Relaxed surfaces of Mg2RhFe3O8 (R-3m)

Miller indices refer to the conventional cell with roughly a = 6.0 Å, c = 14.6 Å. A slab's termination, or an adsorbate's site, needn't be the most stable one. Unless it was free, the lattice is the bulk crystal's, which may come from another functional.

A (01-12) slab with OH added as an adsorbate (Fe24HMg16O65Rh8, net moment 1 μB), relaxed in r2SCAN+U with the first 30 atoms held:
114
Lattice="11.9862 0 0 0 11.9952 0 0 0 22.8187" pbc="T T F"
Mg 5.988 3.44 6.722
Mg 0.003 9.438 6.722
O 1.723 1.463 7.027
O 10.266 1.46 7.028
O 4.503 1.642 6.972
O 7.487 1.633 6.973
O 4.271 7.461 7.027
O 7.715 7.458 7.028
O 1.492 7.638 6.972
O 10.494 7.632 6.973
Fe 3.102 0.156 7.177
Fe 8.886 0.154 7.173
Rh 3 3.011 7.161
Rh 8.985 3.007 7.16
O 4.406 4.514 7.158
O 7.578 4.507 7.157
O 1.726 4.574 7.208
O 10.256 4.572 7.206
Fe 2.892 6.153 7.177
Fe 9.095 6.152 7.173
Rh 2.993 9.008 7.161
Rh 8.994 9.005 7.16
O 1.587 10.511 7.158
O 10.401 10.506 7.156
O 4.267 10.573 7.207
O 7.723 10.569 7.206
Mg 0.002 1.53 7.996
Mg 5.992 7.528 7.996
Mg 5.993 1.364 8.199
Mg 0.001 7.361 8.198
O 3.039 3.149 9.115
O 8.949 3.137 9.116
O 6.003 3.156 9.113
O 2.971 5.904 9.136
O 9.013 5.924 9.145
O 2.958 9.147 9.117
O 9.028 9.118 9.124
O -0.001 9.155 9.109
O 3.026 11.901 9.135
O 8.962 11.91 9.135
O 11.98 3.094 9.244
Fe 1.482 4.477 9.173
Fe 10.501 4.484 9.153
Fe 4.502 4.593 9.197
Fe 7.498 4.594 9.171
O 6.017 5.937 9.232
Fe 4.524 10.466 9.19
Fe 7.477 10.459 9.155
Fe 1.495 10.591 9.199
Fe 10.483 10.582 9.174
O 11.968 11.926 9.228
O 11.973 5.813 9.293
O 6.005 9.081 9.258
O 6.017 11.81 9.296
Mg 2.984 1.501 10.216
Mg 9.002 1.499 10.241
Mg 3.015 7.501 10.221
Mg 8.929 7.491 10.31
Fe 6.025 3.014 11.228
O 4.662 4.477 11.203
O 7.397 4.517 11.214
O 10.565 4.491 11.24
Fe 11.945 9.011 11.226
O 1.314 10.498 11.214
O 7.421 10.49 11.247
O 10.578 10.506 11.2
Rh 6.02 0.004 11.312
Rh 11.966 0.033 11.279
O 1.385 1.525 11.312
O 4.618 1.515 11.272
O 7.384 1.553 11.333
Fe 11.947 3.026 11.273
O 1.327 4.481 11.266
Rh 6.001 6.019 11.292
Rh 11.97 6 11.308
O 1.376 7.515 11.264
O 4.609 7.498 11.323
O 10.61 7.538 11.319
Fe 6.071 8.988 11.324
O 4.681 10.487 11.251
O 10.591 1.547 11.368
O 7.364 7.515 11.485
Mg 8.99 4.542 12.541
Mg 9.01 10.523 12.526
Fe 4.4 1.501 13.221
Mg 4.439 4.485 13.236
Fe 1.592 7.51 13.216
Mg 1.505 10.5 13.248
O 0.127 0.126 13.349
Fe 1.583 1.5 13.254
Fe 7.533 1.509 13.295
Fe 10.428 1.525 13.322
O 0.134 2.859 13.334
O 5.842 2.875 13.261
Mg 1.495 4.503 13.291
O 5.788 6.071 13.254
Fe 4.411 7.508 13.293
Fe 10.442 7.516 13.297
O 0.157 8.877 13.256
O 5.76 8.892 13.317
Mg 4.464 10.503 13.275
O 5.861 0.151 13.379
O 0.156 6.137 13.369
O 2.991 0.059 13.507
O 8.989 0.242 13.459
O 8.973 2.806 13.47
O 2.992 2.949 13.524
O 3 6.076 13.512
O 9.058 6.227 13.495
O 9.077 8.827 13.459
O 2.971 8.94 13.514
Fe 7.58 7.549 13.662
O 7.068 7.485 15.445
H 7.582 6.876 15.981

A (01-12) slab with O added as an adsorbate (Fe24Mg16O65Rh8, net moment 2 μB), relaxed in r2SCAN+U with the first 30 atoms held:
113
Lattice="11.9862 0 0 0 11.9952 0 0 0 22.8187" pbc="T T F"
Mg 5.988 3.44 6.722
Mg 0.003 9.438 6.722
O 1.723 1.463 7.027
O 10.266 1.46 7.028
O 4.503 1.642 6.972
O 7.487 1.633 6.973
O 4.271 7.461 7.027
O 7.715 7.458 7.028
O 1.492 7.638 6.972
O 10.494 7.632 6.973
Fe 3.102 0.156 7.177
Fe 8.886 0.154 7.173
Rh 3 3.011 7.161
Rh 8.985 3.007 7.16
O 4.406 4.514 7.158
O 7.578 4.507 7.157
O 1.726 4.574 7.208
O 10.256 4.572 7.206
Fe 2.892 6.153 7.177
Fe 9.095 6.152 7.173
Rh 2.993 9.008 7.161
Rh 8.994 9.005 7.16
O 1.587 10.511 7.158
O 10.401 10.506 7.156
O 4.267 10.573 7.207
O 7.723 10.569 7.206
Mg 0.002 1.53 7.996
Mg 5.992 7.528 7.996
Mg 5.993 1.364 8.199
Mg 0.001 7.361 8.198
O 3.041 3.15 9.115
O 8.949 3.137 9.116
O 6.004 3.157 9.112
O 2.973 5.905 9.136
O 9.013 5.926 9.146
O 2.959 9.145 9.117
O 9.027 9.116 9.125
O -0.001 9.154 9.108
O 3.025 11.901 9.134
O 8.962 11.909 9.135
O 11.981 3.094 9.244
Fe 1.484 4.477 9.175
Fe 10.501 4.484 9.154
Fe 4.505 4.594 9.197
Fe 7.498 4.595 9.172
O 6.019 5.938 9.229
Fe 4.524 10.465 9.188
Fe 7.475 10.457 9.157
Fe 1.496 10.591 9.2
Fe 10.482 10.582 9.175
O 11.969 11.924 9.227
O 11.974 5.812 9.292
O 6.005 9.078 9.264
O 6.018 11.809 9.294
Mg 2.984 1.502 10.216
Mg 9.002 1.498 10.241
Mg 3.023 7.499 10.226
Mg 8.926 7.492 10.314
Fe 6.028 3.016 11.229
O 4.666 4.481 11.201
O 7.403 4.515 11.213
O 10.566 4.489 11.24
Fe 11.947 9.007 11.221
O 1.312 10.495 11.216
O 4.673 10.496 11.246
O 7.418 10.491 11.248
O 10.578 10.501 11.199
Rh 6.017 0.006 11.31
Rh 11.965 0.03 11.278
O 1.384 1.522 11.312
O 4.618 1.519 11.27
O 7.383 1.552 11.332
Fe 11.948 3.023 11.275
O 1.33 4.478 11.266
Rh 6.005 6.019 11.292
Rh 11.974 5.997 11.306
O 1.379 7.511 11.263
O 4.613 7.498 11.336
O 10.613 7.532 11.317
Fe 6.059 8.997 11.337
O 10.591 1.544 11.368
O 7.366 7.52 11.506
Mg 8.995 4.529 12.541
Mg 9.009 10.513 12.526
Fe 4.399 1.51 13.221
Mg 4.441 4.491 13.236
Fe 1.605 7.508 13.217
O 0.123 0.123 13.349
Fe 1.581 1.499 13.254
Fe 7.531 1.503 13.297
Fe 10.426 1.515 13.323
O 0.134 2.857 13.333
O 5.842 2.879 13.258
Mg 1.498 4.501 13.294
O 5.791 6.069 13.252
Fe 4.425 7.516 13.317
Fe 10.473 7.509 13.297
O 0.153 8.868 13.254
O 5.732 8.934 13.304
Mg 1.494 10.497 13.254
Mg 4.443 10.52 13.273
O 5.856 0.158 13.376
O 0.162 6.134 13.368
O 9.096 8.809 13.445
O 2.985 0.063 13.506
O 8.987 0.234 13.456
O 8.973 2.796 13.47
O 2.991 2.952 13.521
O 3.005 6.076 13.518
O 9.071 6.212 13.504
O 2.959 8.944 13.52
Fe 7.626 7.507 13.637
O 6.852 7.74 15.27

A (01-12) slab with O added as an adsorbate (Fe24Mg16O65Rh8), relaxed in r2SCAN+U with the first 30 atoms held:
113
Lattice="11.9862 0 0 0 11.9952 0 0 0 22.8187" pbc="T T F"
Mg 5.988 3.44 6.722
Mg 0.003 9.438 6.722
O 1.723 1.463 7.027
O 10.266 1.46 7.028
O 4.503 1.642 6.972
O 7.487 1.633 6.973
O 4.271 7.461 7.027
O 7.715 7.458 7.028
O 1.492 7.638 6.972
O 10.494 7.632 6.973
Fe 3.102 0.156 7.177
Fe 8.886 0.154 7.173
Rh 3 3.011 7.161
Rh 8.985 3.007 7.16
O 4.406 4.514 7.158
O 7.578 4.507 7.157
O 1.726 4.574 7.208
O 10.256 4.572 7.206
Fe 2.892 6.153 7.177
Fe 9.095 6.152 7.173
Rh 2.993 9.008 7.161
Rh 8.994 9.005 7.16
O 1.587 10.511 7.158
O 10.401 10.506 7.156
O 4.267 10.573 7.207
O 7.723 10.569 7.206
Mg 0.002 1.53 7.996
Mg 5.992 7.528 7.996
Mg 5.993 1.364 8.199
Mg 0.001 7.361 8.198
O 3.039 3.143 9.125
O 5.991 3.148 9.137
O 8.947 3.132 9.122
Fe 10.502 4.465 9.145
O 2.968 5.895 9.145
O 9.018 5.905 9.142
O 2.956 9.143 9.121
O 9.034 9.14 9.118
O 11.974 9.154 9.109
Fe 7.482 10.477 9.137
O 3.025 11.894 9.138
O 8.961 11.92 9.138
Fe 1.483 4.475 9.166
Fe 4.496 4.586 9.202
Fe 7.493 4.583 9.176
O 6.008 5.922 9.24
O 6.009 9.092 9.236
Fe 4.515 10.469 9.157
Fe 1.498 10.583 9.186
Fe 10.482 10.598 9.162
O 11.973 11.933 9.247
O 0.004 3.086 9.261
O 11.971 5.811 9.309
O 6.009 11.821 9.315
Mg 2.984 1.489 10.22
Mg 9 1.505 10.249
Mg 3.006 7.494 10.221
Mg 8.975 7.501 10.225
Fe 6.004 3.013 11.249
O 7.398 4.496 11.221
Fe 11.933 9.019 11.211
O 1.298 10.492 11.204
O 7.424 10.501 11.238
O 10.564 10.516 11.201
Rh 6.022 0 11.326
Rh 11.96 0.027 11.294
O 1.407 1.52 11.35
O 4.597 1.515 11.307
Fe 11.972 3.019 11.291
O 1.311 4.496 11.306
O 4.683 4.507 11.253
O 10.572 4.483 11.255
Rh 6.023 6.037 11.286
Rh 11.951 6.012 11.318
O 1.357 7.532 11.257
O 4.624 7.534 11.295
O 10.583 7.552 11.328
Fe 6.046 9.025 11.261
O 4.688 10.481 11.25
O 10.59 1.549 11.386
O 7.381 1.552 11.353
O 7.399 7.549 11.365
Mg 8.983 4.53 12.518
Mg 8.997 10.529 12.532
Fe 1.588 7.544 13.207
Fe 4.4 7.541 13.237
Mg 1.528 10.453 13.229
Fe 1.517 1.345 13.293
Fe 4.466 1.35 13.259
Fe 7.542 1.52 13.308
Fe 10.424 1.533 13.332
O 5.816 2.837 13.289
Mg 4.597 4.608 13.321
Fe 7.548 7.526 13.322
Fe 10.436 7.522 13.295
O 0.126 8.889 13.255
O 5.861 8.875 13.322
Mg 4.463 10.451 13.266
O 0.08 0.046 13.373
O 5.912 0.069 13.406
O 0.159 2.816 13.354
Mg 1.382 4.603 13.36
O 0.092 6.186 13.399
O 5.9 6.167 13.364
O 2.995 11.909 13.442
O 8.988 0.245 13.48
O 8.975 2.817 13.488
O 2.993 6.203 13.473
O 8.99 6.239 13.464
O 8.997 8.811 13.483
O 2.987 8.975 13.502
O 3.001 3.74 14.099
O 3.003 2.297 14.211

A (01-12) slab with O added as an adsorbate (Fe24Mg16O65Rh8, net moment 2 μB), relaxed in r2SCAN+U with the first 30 atoms held:
113
Lattice="11.9862 0 0 0 11.9952 0 0 0 22.8187" pbc="T T F"
Mg 5.988 3.44 6.722
Mg 0.003 9.438 6.722
O 1.723 1.463 7.027
O 10.266 1.46 7.028
O 4.503 1.642 6.972
O 7.487 1.633 6.973
O 4.271 7.461 7.027
O 7.715 7.458 7.028
O 1.492 7.638 6.972
O 10.494 7.632 6.973
Fe 3.102 0.156 7.177
Fe 8.886 0.154 7.173
Rh 3 3.011 7.161
Rh 8.985 3.007 7.16
O 4.406 4.514 7.158
O 7.578 4.507 7.157
O 1.726 4.574 7.208
O 10.256 4.572 7.206
Fe 2.892 6.153 7.177
Fe 9.095 6.152 7.173
Rh 2.993 9.008 7.161
Rh 8.994 9.005 7.16
O 1.587 10.511 7.158
O 10.401 10.506 7.156
O 4.267 10.573 7.207
O 7.723 10.569 7.206
Mg 0.002 1.53 7.996
Mg 5.992 7.528 7.996
Mg 5.993 1.364 8.199
Mg 0.001 7.361 8.198
O 8.948 3.138 9.116
O 3.041 3.15 9.114
O 6.001 3.157 9.112
O 2.971 5.906 9.135
O 9.013 5.927 9.146
O 2.957 9.147 9.116
O 9.026 9.115 9.125
O -0.001 9.156 9.108
O 3.025 11.903 9.133
O 8.962 11.91 9.134
O 11.981 3.093 9.243
Fe 1.481 4.476 9.176
Fe 10.5 4.483 9.155
Fe 4.504 4.596 9.203
Fe 7.495 4.598 9.177
O 6.018 5.938 9.23
Fe 4.523 10.466 9.193
Fe 7.476 10.46 9.157
Fe 1.493 10.592 9.202
Fe 10.482 10.581 9.176
O 11.967 11.925 9.226
O 11.974 5.812 9.289
O 6.005 9.08 9.258
O 6.015 11.81 9.294
Mg 2.986 1.503 10.216
Mg 9.002 1.499 10.241
Mg 3.012 7.501 10.221
Mg 8.934 7.489 10.321
Fe 6.027 3.018 11.232
O 4.667 4.487 11.208
O 7.399 4.51 11.21
O 10.569 4.487 11.237
Fe 11.944 9.009 11.23
O 1.314 10.497 11.214
O 7.416 10.495 11.24
O 10.576 10.504 11.2
Rh 6.017 0.008 11.309
Rh 11.966 0.031 11.278
O 1.386 1.521 11.312
O 4.617 1.52 11.273
O 7.383 1.553 11.332
Fe 11.95 3.022 11.275
O 1.331 4.476 11.263
Rh 6.006 6.028 11.292
Rh 11.974 5.997 11.305
O 1.375 7.513 11.266
O 4.607 7.507 11.318
O 10.621 7.536 11.313
Fe 6.067 8.994 11.323
O 4.678 10.491 11.251
O 10.592 1.545 11.367
O 7.372 7.525 11.505
Mg 8.985 4.524 12.53
Mg 8.998 10.518 12.522
Fe 4.401 1.509 13.224
Mg 4.46 4.499 13.246
Fe 1.584 7.509 13.221
O 0.127 0.126 13.348
Fe 1.586 1.5 13.255
Fe 7.535 1.504 13.297
Fe 10.43 1.515 13.322
O 0.139 2.859 13.331
O 5.845 2.881 13.262
Mg 1.507 4.502 13.288
O 5.808 6.104 13.281
Fe 4.401 7.518 13.277
Fe 10.411 7.518 13.297
O 0.152 8.874 13.256
O 5.763 8.896 13.315
Mg 1.504 10.501 13.251
Mg 4.466 10.512 13.276
O 5.861 0.155 13.378
O 0.153 6.135 13.357
O 9.045 6.229 13.425
O 9.05 8.812 13.428
O 2.992 0.06 13.508
O 8.988 0.235 13.456
O 8.977 2.796 13.466
O 2.997 2.951 13.523
O 2.994 6.075 13.509
O 2.964 8.945 13.511
Fe 7.543 7.516 13.613
O 7.385 7.502 15.227

A (01-12) slab with O2H added as an adsorbate (Fe24HMg16O66Rh8, net moment 3 μB), relaxed in r2SCAN+U with the first 30 atoms held:
115
Lattice="11.9862 0 0 0 11.9952 0 0 0 22.8187" pbc="T T F"
Mg 5.988 3.44 6.722
Mg 0.003 9.438 6.722
O 1.723 1.463 7.027
O 10.266 1.46 7.028
O 4.503 1.642 6.972
O 7.487 1.633 6.973
O 4.271 7.461 7.027
O 7.715 7.458 7.028
O 1.492 7.638 6.972
O 10.494 7.632 6.973
Fe 3.102 0.156 7.177
Fe 8.886 0.154 7.173
Rh 3 3.011 7.161
Rh 8.985 3.007 7.16
O 4.406 4.514 7.158
O 7.578 4.507 7.157
O 1.726 4.574 7.208
O 10.256 4.572 7.206
Fe 2.892 6.153 7.177
Fe 9.095 6.152 7.173
Rh 2.993 9.008 7.161
Rh 8.994 9.005 7.16
O 1.587 10.511 7.158
O 10.401 10.506 7.156
O 4.267 10.573 7.207
O 7.723 10.569 7.206
Mg 0.002 1.53 7.996
Mg 5.992 7.528 7.996
Mg 5.993 1.364 8.199
Mg 0.001 7.361 8.198
O 3.037 3.145 9.122
O 8.949 3.125 9.126
O 5.995 3.152 9.127
Fe 10.499 4.467 9.138
O 2.967 5.898 9.142
O 9.016 5.91 9.14
O 2.955 9.149 9.121
O 9.033 9.137 9.12
O 11.984 9.15 9.12
Fe 7.483 10.476 9.143
O 3.027 11.903 9.143
O 8.964 11.919 9.146
Fe 1.476 4.468 9.163
Fe 4.494 4.59 9.19
Fe 7.499 4.586 9.17
O 6.011 5.924 9.241
Fe 4.513 10.474 9.16
Fe 1.496 10.594 9.189
Fe 10.486 10.596 9.165
O 11.971 11.928 9.224
O 11.973 3.079 9.256
O 11.969 5.813 9.303
O 6.001 9.09 9.252
O 6.009 11.814 9.311
Mg 2.972 1.502 10.228
Mg 3.013 7.501 10.214
Mg 8.978 7.501 10.235
Mg 9.018 1.497 10.278
Fe 6.025 3.023 11.224
O 4.68 4.5 11.229
O 7.41 4.498 11.218
O 10.57 4.499 11.232
Fe 11.953 9.019 11.214
O 1.308 10.505 11.218
O 10.578 10.499 11.2
Rh 6.011 0.006 11.323
Rh 11.953 0.042 11.281
O 1.381 1.527 11.343
O 4.608 1.521 11.289
O 7.369 1.549 11.329
Fe 11.925 3.006 11.283
O 1.307 4.482 11.263
Rh 6.019 6.027 11.29
Rh 11.964 6.006 11.314
O 1.381 7.521 11.278
O 4.613 7.519 11.316
O 10.598 7.549 11.332
Fe 6.036 9.03 11.277
O 4.673 10.485 11.276
O 7.417 10.496 11.255
O 7.391 7.543 11.372
O 10.572 1.543 11.476
Mg 9.013 4.507 12.51
Mg 9.027 10.518 12.513
Fe 4.397 1.507 13.232
Fe 1.592 7.513 13.223
Mg 1.509 10.499 13.243
O 0.06 0.164 13.307
Fe 1.564 1.511 13.3
Fe 7.552 1.505 13.281
O 0.096 2.865 13.321
O 5.855 2.871 13.279
Mg 1.529 4.526 13.259
Mg 4.49 4.509 13.259
Fe 4.411 7.5 13.254
Fe 7.552 7.506 13.321
Fe 10.448 7.503 13.291
O 0.145 8.88 13.267
O 5.855 8.854 13.341
Mg 4.477 10.496 13.292
O 5.859 0.147 13.397
O 9.04 0.276 13.4
Fe 10.491 1.501 13.445
O 9.043 2.745 13.415
O 0.136 6.148 13.392
O 5.868 6.122 13.364
O 2.966 0.061 13.525
O 2.985 2.953 13.544
O 3.001 6.057 13.513
O 8.998 6.22 13.461
O 9.005 8.794 13.471
O 2.992 8.949 13.526
O 10.581 1.435 15.266
O 11.9 1.621 15.737
H 11.94 2.588 15.796

A (01-12) slab with O2H added as an adsorbate (Fe24HMg16O66Rh8, net moment 3 μB), relaxed in r2SCAN+U with the first 30 atoms held:
115
Lattice="11.9862 0 0 0 11.9952 0 0 0 22.8187" pbc="T T F"
Mg 5.988 3.44 6.722
Mg 0.003 9.438 6.722
O 1.723 1.463 7.027
O 10.266 1.46 7.028
O 4.503 1.642 6.972
O 7.487 1.633 6.973
O 4.271 7.461 7.027
O 7.715 7.458 7.028
O 1.492 7.638 6.972
O 10.494 7.632 6.973
Fe 3.102 0.156 7.177
Fe 8.886 0.154 7.173
Rh 3 3.011 7.161
Rh 8.985 3.007 7.16
O 4.406 4.514 7.158
O 7.578 4.507 7.157
O 1.726 4.574 7.208
O 10.256 4.572 7.206
Fe 2.892 6.153 7.177
Fe 9.095 6.152 7.173
Rh 2.993 9.008 7.161
Rh 8.994 9.005 7.16
O 1.587 10.511 7.158
O 10.401 10.506 7.156
O 4.267 10.573 7.207
O 7.723 10.569 7.206
Mg 0.002 1.53 7.996
Mg 5.992 7.528 7.996
Mg 5.993 1.364 8.199
Mg 0.001 7.361 8.198
O 8.947 3.139 9.12
O 3.039 3.15 9.121
O 5.996 3.152 9.121
Fe 10.498 4.477 9.142
O 2.966 5.902 9.141
O 9.016 5.92 9.146
O 2.955 9.147 9.121
O 9.03 9.122 9.125
O 11.985 9.15 9.124
Fe 7.478 10.465 9.138
O 3.027 11.897 9.142
O 8.963 11.908 9.14
Fe 1.481 4.474 9.159
Fe 4.497 4.595 9.192
Fe 7.494 4.596 9.165
O 6.01 5.93 9.232
Fe 4.516 10.468 9.166
Fe 1.499 10.59 9.189
Fe 10.48 10.583 9.167
O 11.968 11.923 9.24
O 11.979 3.091 9.252
O 11.971 5.816 9.31
O 6.004 9.079 9.255
O 6.01 11.811 9.304
Mg 2.984 1.503 10.216
Mg 9.004 1.503 10.234
Mg 3.012 7.5 10.218
Mg 8.959 7.493 10.277
Fe 6.028 3.02 11.218
O 4.685 4.505 11.22
O 7.4 4.501 11.202
Fe 11.954 9.022 11.221
O 1.314 10.498 11.225
O 7.412 10.497 11.233
O 10.573 10.499 11.213
Rh 6.018 0.009 11.316
Rh 11.964 0.031 11.289
O 1.385 1.522 11.318
O 4.615 1.523 11.28
O 7.386 1.552 11.334
Fe 11.947 3.03 11.277
O 1.318 4.489 11.275
O 10.564 4.496 11.252
Rh 6.023 6.039 11.287
Rh 11.966 6.005 11.321
O 1.381 7.519 11.286
O 4.609 7.522 11.319
O 10.61 7.551 11.327
Fe 6.053 9.008 11.286
O 4.687 10.483 11.273
O 10.59 1.546 11.373
O 7.399 7.543 11.466
Mg 8.955 4.512 12.505
Mg 8.976 10.514 12.495
Fe 4.406 1.512 13.226
Mg 4.494 4.504 13.249
Fe 1.595 7.507 13.23
Fe 1.589 1.502 13.258
Fe 7.536 1.502 13.293
Fe 10.434 1.509 13.322
O 0.143 2.857 13.34
O 5.854 2.88 13.269
Mg 1.523 4.499 13.289
O 5.924 6.164 13.33
Fe 4.418 7.511 13.259
Fe 10.448 7.499 13.284
O 5.874 8.848 13.318
O 0.137 8.87 13.279
Mg 1.522 10.508 13.251
Mg 4.492 10.512 13.287
O 0.132 0.124 13.363
O 5.868 0.151 13.392
O 0.129 6.146 13.395
O 8.943 6.279 13.36
Fe 7.522 7.504 13.437
O 8.963 8.77 13.436
O 3 0.059 13.518
O 8.989 0.22 13.466
O 8.98 2.795 13.472
O 3.007 2.952 13.528
O 3.022 6.059 13.516
O 2.999 8.948 13.525
O 7.396 7.544 15.261
H 8.804 8.69 15.645
O 8.604 7.778 15.922

A (01-12) slab with O2H added as an adsorbate (Fe24HMg16O66Rh8, net moment 3 μB), relaxed in r2SCAN+U with the first 30 atoms held:
115
Lattice="11.9862 0 0 0 11.9952 0 0 0 22.8187" pbc="T T F"
Mg 5.988 3.44 6.722
Mg 0.003 9.438 6.722
O 1.723 1.463 7.027
O 10.266 1.46 7.028
O 4.503 1.642 6.972
O 7.487 1.633 6.973
O 4.271 7.461 7.027
O 7.715 7.458 7.028
O 1.492 7.638 6.972
O 10.494 7.632 6.973
Fe 3.102 0.156 7.177
Fe 8.886 0.154 7.173
Rh 3 3.011 7.161
Rh 8.985 3.007 7.16
O 4.406 4.514 7.158
O 7.578 4.507 7.157
O 1.726 4.574 7.208
O 10.256 4.572 7.206
Fe 2.892 6.153 7.177
Fe 9.095 6.152 7.173
Rh 2.993 9.008 7.161
Rh 8.994 9.005 7.16
O 1.587 10.511 7.158
O 10.401 10.506 7.156
O 4.267 10.573 7.207
O 7.723 10.569 7.206
Mg 0.002 1.53 7.996
Mg 5.992 7.528 7.996
Mg 5.993 1.364 8.199
Mg 0.001 7.361 8.198
O 3.037 3.149 9.12
O 8.946 3.139 9.12
O 5.996 3.151 9.122
Fe 10.497 4.478 9.142
O 2.965 5.902 9.142
O 9.016 5.921 9.144
O 2.956 9.148 9.121
O 9.032 9.126 9.124
O 11.983 9.149 9.127
Fe 7.48 10.468 9.138
O 3.028 11.897 9.144
O 8.963 11.91 9.141
Fe 1.48 4.475 9.159
Fe 4.495 4.593 9.192
Fe 7.494 4.597 9.164
O 6.006 5.927 9.223
Fe 4.518 10.467 9.169
Fe 1.499 10.59 9.19
Fe 10.48 10.586 9.17
O 11.968 11.923 9.241
O 11.978 3.092 9.252
O 11.97 5.816 9.31
O 6.006 9.082 9.252
O 6.011 11.812 9.306
Mg 2.985 1.503 10.217
Mg 9.004 1.504 10.237
Mg 3.012 7.502 10.216
Mg 8.955 7.499 10.272
Fe 6.027 3.021 11.216
O 4.678 4.497 11.219
O 7.402 4.507 11.202
Fe 11.95 9.019 11.219
O 1.311 10.495 11.226
O 7.417 10.497 11.238
O 10.571 10.497 11.218
Rh 6.021 0.007 11.319
Rh 11.962 0.03 11.291
O 1.383 1.521 11.318
O 4.617 1.52 11.281
O 7.385 1.556 11.335
Fe 11.947 3.03 11.276
O 1.321 4.487 11.274
O 10.564 4.499 11.255
Rh 6.019 6.038 11.275
Rh 11.968 6.003 11.323
O 1.381 7.519 11.285
O 4.607 7.525 11.319
O 10.603 7.54 11.333
Fe 6.075 8.997 11.281
O 4.699 10.474 11.279
O 10.59 1.548 11.375
O 7.393 7.529 11.443
Mg 8.959 4.532 12.507
Mg 8.975 10.511 12.519
Fe 4.406 1.51 13.226
Mg 4.489 4.497 13.244
Fe 1.587 7.502 13.227
Fe 1.588 1.499 13.257
Fe 7.535 1.514 13.295
Fe 10.431 1.52 13.324
O 0.142 2.856 13.342
O 5.852 2.883 13.27
Mg 1.522 4.494 13.288
O 5.943 6.177 13.297
Fe 4.406 7.514 13.257
Fe 10.428 7.521 13.285
O 5.894 8.825 13.331
O 0.135 8.865 13.277
Mg 1.52 10.507 13.25
Mg 4.496 10.514 13.288
O 0.133 0.123 13.363
O 5.868 0.151 13.394
O 0.138 6.141 13.397
O 8.956 8.751 13.42
O 3.001 0.057 13.516
O 8.988 0.235 13.46
O 8.978 2.813 13.481
O 3.005 2.95 13.528
O 3.035 6.06 13.514
O 8.954 6.253 13.485
Fe 7.481 7.505 13.482
O 3.005 8.946 13.523
O 7.409 7.504 15.312
H 8.25 5.856 15.523
O 7.382 6.197 15.814

A (01-12) slab with O2H added as an adsorbate (Fe24HMg16O66Rh8, net moment 1 μB), relaxed in r2SCAN+U with the first 30 atoms held:
115
Lattice="11.9862 0 0 0 11.9952 0 0 0 22.8187" pbc="T T F"
Mg 5.988 3.44 6.722
Mg 0.003 9.438 6.722
O 1.723 1.463 7.027
O 10.266 1.46 7.028
O 4.503 1.642 6.972
O 7.487 1.633 6.973
O 4.271 7.461 7.027
O 7.715 7.458 7.028
O 1.492 7.638 6.972
O 10.494 7.632 6.973
Fe 3.102 0.156 7.177
Fe 8.886 0.154 7.173
Rh 3 3.011 7.161
Rh 8.985 3.007 7.16
O 4.406 4.514 7.158
O 7.578 4.507 7.157
O 1.726 4.574 7.208
O 10.256 4.572 7.206
Fe 2.892 6.153 7.177
Fe 9.095 6.152 7.173
Rh 2.993 9.008 7.161
Rh 8.994 9.005 7.16
O 1.587 10.511 7.158
O 10.401 10.506 7.156
O 4.267 10.573 7.207
O 7.723 10.569 7.206
Mg 0.002 1.53 7.996
Mg 5.992 7.528 7.996
Mg 5.993 1.364 8.199
Mg 0.001 7.361 8.198
O 3.041 3.15 9.122
O 8.946 3.138 9.12
O 6 3.155 9.124
Fe 10.498 4.472 9.138
O 2.967 5.899 9.14
O 9.017 5.916 9.144
O 2.953 9.146 9.121
O 9.03 9.124 9.124
O 11.983 9.148 9.122
Fe 7.473 10.46 9.141
O 3.025 11.898 9.14
O 8.962 11.907 9.141
O 11.982 3.089 9.248
Fe 1.483 4.472 9.155
Fe 4.501 4.594 9.194
Fe 7.495 4.595 9.171
O 6.016 5.935 9.247
Fe 4.519 10.465 9.172
Fe 1.5 10.59 9.189
Fe 10.479 10.585 9.161
O 11.968 11.923 9.238
O 11.969 5.816 9.311
O 6.002 9.08 9.26
O 6.015 11.813 9.304
Mg 2.99 1.5 10.216
Mg 9.001 1.503 10.234
Mg 3.01 7.499 10.214
Mg 8.931 7.492 10.265
Fe 6.034 3.025 11.229
O 4.683 4.502 11.218
O 7.411 4.508 11.216
O 10.569 4.486 11.241
Fe 11.949 9.015 11.213
O 1.306 10.493 11.226
O 7.418 10.492 11.246
O 10.577 10.499 11.205
Rh 6.02 0.011 11.317
Rh 11.964 0.031 11.286
O 1.388 1.521 11.315
O 4.621 1.524 11.278
O 7.39 1.554 11.341
Fe 11.949 3.018 11.271
O 1.307 4.497 11.27
Rh 6.018 6.035 11.299
Rh 11.955 6.003 11.316
O 1.371 7.513 11.274
O 4.6 7.512 11.323
O 10.579 7.559 11.33
Fe 6.049 9.008 11.314
O 4.679 10.496 11.258
O 10.587 1.545 11.374
O 7.397 7.56 11.47
Mg 8.992 4.507 12.518
Mg 9.004 10.558 12.474
Fe 4.406 1.512 13.225
Fe 1.603 7.504 13.221
Fe 1.588 1.494 13.257
Fe 7.532 1.507 13.302
Fe 10.434 1.517 13.329
O 0.14 2.852 13.336
O 5.851 2.881 13.271
Mg 1.518 4.489 13.289
Mg 4.469 4.503 13.25
Fe 10.533 7.409 13.28
Fe 4.387 7.521 13.262
O 0.129 8.842 13.27
O 5.772 8.89 13.326
Mg 1.501 10.498 13.255
Mg 4.467 10.515 13.279
O 0.127 0.119 13.36
O 5.864 0.156 13.39
O 0.136 6.12 13.393
O 5.843 6.103 13.366
O 9.048 6.227 13.444
O 2.993 0.059 13.513
O 8.99 0.231 13.471
O 8.981 2.796 13.483
O 3 2.95 13.523
O 2.986 6.054 13.514
Fe 7.459 7.361 13.515
O 2.952 8.95 13.521
O 9.081 8.88 13.573
H 8.927 9.034 14.549
O 7.354 7.738 15.462
O 8.156 8.631 15.973
